Relaxed structures: Sc2CrIr5B2

In Sc2CrIr5B2, one B atom in 8 was replaced by O or Ga. All runs used one cell of 40 atoms, in which the atoms and the lattice relaxed.

Sc2CrIr5B2 (P4/mbm), spin-polarized, relaxed in r2SCAN:
{"group": "P4/mbm", "cell": {"a": 9.387, "c": 3.041}, "sites": [["B", "4g", 0.1236, 0.3764, 0], ["Cr", "2a", 0, 0, 0], ["Ir", "2c", 0, 0.5, 0.5], ["Ir", "8j", 0.0703, 0.2178, 0.5], ["Sc", "4g", 0.1767, 0.6767, 0]]}

Sc2CrIr5B2 (P4/mbm), spin-polarized, relaxed in PBEsol:
{"group": "P4/mbm", "cell": {"a": 9.249, "c": 3.074}, "sites": [["B", "4g", 0.123, 0.377, 0], ["Cr", "2a", 0, 0, 0], ["Ir", "2c", 0, 0.5, 0.5], ["Ir", "8j", 0.0707, 0.2162, 0.5], ["Sc", "4g", 0.1762, 0.6762, 0]]}

Sc2CrIr5B2 (P4/mbm), spin-polarized, relaxed in r2SCAN+rVV10:
{"group": "P4/mbm", "cell": {"a": 9.356, "c": 3.035}, "sites": [["B", "4g", 0.1236, 0.3764, 0], ["Cr", "2a", 0, 0, 0], ["Ir", "2c", 0, 0.5, 0.5], ["Ir", "8j", 0.0703, 0.2174, 0.5], ["Sc", "4g", 0.1766, 0.6766, 0]]}

O substituting for B in Sc2CrIr5B2 (P4/mbm), 1 in 8, spin-polarized, relaxed in r2SCAN:
{"group": "Amm2", "cell": {"a": 6.283, "b": 13.058, "c": 13.203}, "sites": [["B", "2a", 0, 0, 0.142], ["B", "2b", 0.5, 0, 0.1236], ["B", "2b", 0.5, 0, 0.8712], ["B", "4d", 0, 0.1255, 0.4967], ["B", "4e", 0.5, 0.1215, 0.4993], ["Cr", "4d", 0, 0.2454, 0.7503], ["Cr", "4e", 0.5, 0.2484, 0.7468], ["Ir", "4c", 0.2473, 0, 0.4997], ["Ir", "4c", 0.2912, 0, 0.9981], ["Ir", "8f", 0.2416, 0.179, 0.603], ["Ir", "8f", 0.2438, 0.1073, 0.1754], ["Ir", "8f", 0.2506, 0.1765, 0.3912], ["Ir", "8f", 0.2675, 0.1101, 0.8176], ["O", "2a", 0, 0, 0.949], ["Sc", "2a", 0, 0, 0.3291], ["Sc", "2a", 0, 0, 0.6821], ["Sc", "2b", 0.5, 0, 0.322], ["Sc", "2b", 0.5, 0, 0.6701], ["Sc", "4d", 0, 0.1643, 0.9876], ["Sc", "4e", 0.5, 0.182, 0.0024]]}

O substituting for B in Sc2CrIr5B2 (P4/mbm), 1 in 8, spin-polarized, relaxed in PBEsol:
{"group": "Amm2", "cell": {"a": 6.314, "b": 12.902, "c": 13.019}, "sites": [["B", "2a", 0, 0, 0.1379], ["B", "2b", 0.5, 0, 0.1261], ["B", "2b", 0.5, 0, 0.8705], ["B", "4d", 0, 0.1261, 0.4926], ["B", "4e", 0.5, 0.1218, 0.5029], ["Cr", "4d", 0, 0.2442, 0.7527], ["Cr", "4e", 0.5, 0.2485, 0.7441], ["Ir", "4c", 0.2458, 0, 0.5001], ["Ir", "4c", 0.2905, 0, 0.9983], ["Ir", "8f", 0.235, 0.1798, 0.6037], ["Ir", "8f", 0.2418, 0.108, 0.1765], ["Ir", "8f", 0.2554, 0.1768, 0.3902], ["Ir", "8f", 0.269, 0.1113, 0.8171], ["O", "2a", 0, 0, 0.9482], ["Sc", "2a", 0, 0, 0.3278], ["Sc", "2a", 0, 0, 0.6831], ["Sc", "2b", 0.5, 0, 0.3231], ["Sc", "2b", 0.5, 0, 0.6698], ["Sc", "4d", 0, 0.1649, 0.9874], ["Sc", "4e", 0.5, 0.1823, 0.0037]]}

Ga substituting for B in Sc2CrIr5B2 (P4/mbm), 1 in 8, spin-polarized, relaxed in r2SCAN:
{"group": "Amm2", "cell": {"a": 6.237, "b": 13.251, "c": 13.235}, "sites": [["B", "2a", 0, 0, 0.1171], ["B", "2b", 0.5, 0, 0.1306], ["B", "2b", 0.5, 0, 0.8766], ["B", "4d", 0, 0.1238, 0.4987], ["B", "4e", 0.5, 0.1224, 0.5002], ["Cr", "4d", 0, 0.2484, 0.7512], ["Cr", "4e", 0.5, 0.2439, 0.2467], ["Ga", "2a", 0, 0, 0.8746], ["Ir", "4c", 0.2491, 0, 0.5], ["Ir", "4c", 0.2724, 0, 0.0044], ["Ir", "8f", 0.243, 0.1052, 0.1782], ["Ir", "8f", 0.2481, 0.1763, 0.6059], ["Ir", "8f", 0.2502, 0.1758, 0.3941], ["Ir", "8f", 0.2765, 0.1134, 0.8207], ["Sc", "2a", 0, 0, 0.3243], ["Sc", "2a", 0, 0, 0.6716], ["Sc", "2b", 0.5, 0, 0.3247], ["Sc", "2b", 0.5, 0, 0.6731], ["Sc", "4d", 0, 0.1765, 0.0011], ["Sc", "4e", 0.5, 0.1802, 0.0036]]}

Ga substituting for B in Sc2CrIr5B2 (P4/mbm), 1 in 8, spin-polarized, relaxed in PBEsol:
{"group": "Amm2", "cell": {"a": 6.309, "b": 13.035, "c": 13.041}, "sites": [["B", "2a", 0, 0, 0.1137], ["B", "2b", 0.5, 0, 0.1316], ["B", "2b", 0.5, 0, 0.8773], ["B", "4d", 0, 0.1238, 0.4974], ["B", "4e", 0.5, 0.1222, 0.5015], ["Cr", "4d", 0, 0.2469, 0.7529], ["Cr", "4e", 0.5, 0.2425, 0.2453], ["Ga", "2a", 0, 0, 0.8733], ["Ir", "4c", 0.2493, 0, 0.5], ["Ir", "4c", 0.2733, 0, 0.0044], ["Ir", "8f", 0.2393, 0.1062, 0.1793], ["Ir", "8f", 0.2454, 0.1773, 0.6067], ["Ir", "8f", 0.2524, 0.1766, 0.3935], ["Ir", "8f", 0.2806, 0.1141, 0.8199], ["Sc", "2a", 0, 0, 0.325], ["Sc", "2a", 0, 0, 0.6711], ["Sc", "2b", 0.5, 0, 0.3246], ["Sc", "2b", 0.5, 0, 0.6721], ["Sc", "4d", 0, 0.176, 0.9999], ["Sc", "4e", 0.5, 0.18, 0.0054]]}

Ga substituting for B in Sc2CrIr5B2 (P4/mbm), 1 in 8, spin-polarized, relaxed in r2SCAN+rVV10:
{"group": "Amm2", "cell": {"a": 6.227, "b": 13.204, "c": 13.19}, "sites": [["B", "2a", 0, 0, 0.1167], ["B", "2b", 0.5, 0, 0.1307], ["B", "2b", 0.5, 0, 0.8765], ["B", "4d", 0, 0.1238, 0.4987], ["B", "4e", 0.5, 0.1224, 0.5003], ["Cr", "4d", 0, 0.2483, 0.7513], ["Cr", "4e", 0.5, 0.2438, 0.2466], ["Ga", "2a", 0, 0, 0.8745], ["Ir", "4c", 0.249, 0, 0.5], ["Ir", "4c", 0.2724, 0, 0.0043], ["Ir", "8f", 0.2429, 0.1054, 0.1783], ["Ir", "8f", 0.248, 0.1765, 0.6062], ["Ir", "8f", 0.2503, 0.1759, 0.3939], ["Ir", "8f", 0.2764, 0.1135, 0.8206], ["Sc", "2a", 0, 0, 0.3243], ["Sc", "2a", 0, 0, 0.6718], ["Sc", "2b", 0.5, 0, 0.3248], ["Sc", "2b", 0.5, 0, 0.673], ["Sc", "4d", 0, 0.1763, 0.001], ["Sc", "4e", 0.5, 0.1801, 0.0037]]}
